Relaxed structures: Rb2LiAuH6

A uniaxial stress strained Rb2LiAuH6 along [100]. Positive strain is tensile. Indices refer to the conventional cell of the ordered crystal (I4/mmm). The atoms and the rest of the lattice relaxed, so that the only stress is the imposed one.

Rb2LiAuH6 (I4/mmm), relaxed in HSE06 (VASP):
{"group": "I4/mmm", "cell": {"a": 5.738, "c": 10.023}, "sites": [["Au", "2b", 0, 0, 0.5], ["H", "4e", 0, 0, 0.1772], ["H", "8h", 0.2013, 0.2013, 0.5], ["Li", "2a", 0, 0, 0], ["Rb", "4d", 0, 0.5, 0.25]]}

Rb2LiAuH6 (I4/mmm), -1% uniaxial strain along [100], relaxed in HSE06 (VASP):
{"group": "Immm", "cell": {"a": 5.682, "b": 5.745, "c": 10.054}, "sites": [["Au", "2c", 0, 0, 0.5], ["H", "4i", 0, 0, 0.1768], ["H", "8n", 0.2032, 0.2011, 0.5], ["Li", "2a", 0, 0, 0], ["Rb", "4j", 0, 0.5, 0.2496]]}

Rb2LiAuH6 (I4/mmm), -1% uniaxial strain along [100], relaxed in PBEsol (VASP):
{"group": "Immm", "cell": {"a": 5.561, "b": 5.62, "c": 9.723}, "sites": [["Au", "2c", 0, 0, 0.5], ["H", "4i", 0, 0, 0.1838], ["H", "8n", 0.209, 0.207, 0.5], ["Li", "2a", 0, 0, 0], ["Rb", "4j", 0, 0.5, 0.2497]]}

Rb2LiAuH6 (I4/mmm), -1% uniaxial strain along [100], relaxed in r2SCAN (VASP):
{"group": "Immm", "cell": {"a": 5.612, "b": 5.672, "c": 9.958}, "sites": [["Au", "2c", 0, 0, 0.5], ["H", "4i", 0, 0, 0.1791], ["H", "8n", 0.2062, 0.2042, 0.5], ["Li", "2a", 0, 0, 0], ["Rb", "4j", 0, 0.5, 0.2496]]}

Rb2LiAuH6 (I4/mmm), -0.5% uniaxial strain along [100], relaxed in HSE06 (VASP):
{"group": "Immm", "cell": {"a": 5.711, "b": 5.741, "c": 10.038}, "sites": [["Au", "2c", 0, 0, 0.5], ["H", "4i", 0, 0, 0.177], ["H", "8n", 0.2022, 0.2012, 0.5], ["Li", "2a", 0, 0, 0], ["Rb", "4j", 0, 0.5, 0.2498]]}

Rb2LiAuH6 (I4/mmm), -0.5% uniaxial strain along [100], relaxed in PBEsol (VASP):
{"group": "Immm", "cell": {"a": 5.589, "b": 5.618, "c": 9.704}, "sites": [["Au", "2c", 0, 0, 0.5], ["H", "4i", 0, 0, 0.1842], ["H", "8n", 0.208, 0.207, 0.5], ["Li", "2a", 0, 0, 0], ["Rb", "4j", 0, 0.5, 0.2499]]}

Rb2LiAuH6 (I4/mmm), -0.5% uniaxial strain along [100], relaxed in r2SCAN (VASP):
{"group": "Immm", "cell": {"a": 5.64, "b": 5.67, "c": 9.941}, "sites": [["Au", "2c", 0, 0, 0.5], ["H", "4i", 0, 0, 0.1793], ["H", "8n", 0.2052, 0.2042, 0.5], ["Li", "2a", 0, 0, 0], ["Rb", "4j", 0, 0.5, 0.2498]]}

Rb2LiAuH6 (I4/mmm), +0.5% uniaxial strain along [100], relaxed in HSE06 (VASP):
{"group": "Immm", "cell": {"a": 5.734, "b": 5.768, "c": 10.008}, "sites": [["Au", "2c", 0, 0, 0.5], ["H", "4i", 0, 0, 0.1773], ["H", "8n", 0.2014, 0.2003, 0.5], ["Li", "2a", 0, 0, 0], ["Rb", "4j", 0, 0.5, 0.2498]]}

Rb2LiAuH6 (I4/mmm), +0.5% uniaxial strain along [100], relaxed in PBEsol (VASP):
{"group": "Immm", "cell": {"a": 5.615, "b": 5.645, "c": 9.666}, "sites": [["Au", "2c", 0, 0, 0.5], ["H", "4i", 0, 0, 0.1848], ["H", "8n", 0.2071, 0.2061, 0.5], ["Li", "2a", 0, 0, 0], ["Rb", "4j", 0, 0.5, 0.2499]]}

Rb2LiAuH6 (I4/mmm), +0.5% uniaxial strain along [100], relaxed in r2SCAN (VASP):
{"group": "Immm", "cell": {"a": 5.667, "b": 5.697, "c": 9.91}, "sites": [["Au", "2c", 0, 0, 0.5], ["H", "4i", 0, 0, 0.1797], ["H", "8n", 0.2042, 0.2033, 0.5], ["Li", "2a", 0, 0, 0], ["Rb", "4j", 0, 0.5, 0.2498]]}

Rb2LiAuH6 (I4/mmm), +1% uniaxial strain along [100], relaxed in HSE06 (VASP):
{"group": "Immm", "cell": {"a": 5.73, "b": 5.797, "c": 9.995}, "sites": [["Au", "2c", 0, 0, 0.5], ["H", "4i", 0, 0, 0.1775], ["H", "8n", 0.2015, 0.1994, 0.5], ["Li", "2a", 0, 0, 0], ["Rb", "4j", 0, 0.5, 0.2496]]}

Rb2LiAuH6 (I4/mmm), +1% uniaxial strain along [100], relaxed in PBEsol (VASP):
{"group": "Immm", "cell": {"a": 5.614, "b": 5.673, "c": 9.649}, "sites": [["Au", "2c", 0, 0, 0.5], ["H", "4i", 0, 0, 0.1851], ["H", "8n", 0.2071, 0.2051, 0.5], ["Li", "2a", 0, 0, 0], ["Rb", "4j", 0, 0.5, 0.2498]]}

Rb2LiAuH6 (I4/mmm), +1% uniaxial strain along [100], relaxed in r2SCAN (VASP):
{"group": "Immm", "cell": {"a": 5.666, "b": 5.725, "c": 9.896}, "sites": [["Au", "2c", 0, 0, 0.5], ["H", "4i", 0, 0, 0.1799], ["H", "8n", 0.2043, 0.2024, 0.5], ["Li", "2a", 0, 0, 0], ["Rb", "4j", 0, 0.5, 0.2497]]}

Rb2LiAuH6 (I4/mmm), +1% uniaxial strain along [100], other dimensions held, relaxed in HSE06 (VASP):
{"group": "Immm", "cell": {"a": 5.739, "b": 5.797, "c": 10.022}, "sites": [["Au", "2c", 0, 0, 0.5], ["H", "4i", 0, 0, 0.1772], ["H", "8n", 0.2012, 0.1993, 0.5], ["Li", "2a", 0, 0, 0], ["Rb", "4j", 0, 0.5, 0.2496]]}

Rb2LiAuH6 (I4/mmm), +1% uniaxial strain along [100], other dimensions held, relaxed in PBEsol (VASP):
{"group": "Immm", "cell": {"a": 5.617, "b": 5.673, "c": 9.685}, "sites": [["Au", "2c", 0, 0, 0.5], ["H", "4i", 0, 0, 0.1846], ["H", "8n", 0.207, 0.2051, 0.5], ["Li", "2a", 0, 0, 0], ["Rb", "4j", 0, 0.5, 0.2497]]}

Rb2LiAuH6 (I4/mmm), +1% uniaxial strain along [100], other dimensions held, relaxed in r2SCAN (VASP):
{"group": "Immm", "cell": {"a": 5.668, "b": 5.725, "c": 9.926}, "sites": [["Au", "2c", 0, 0, 0.5], ["H", "4i", 0, 0, 0.1795], ["H", "8n", 0.2042, 0.2023, 0.5], ["Li", "2a", 0, 0, 0], ["Rb", "4j", 0, 0.5, 0.2497]]}
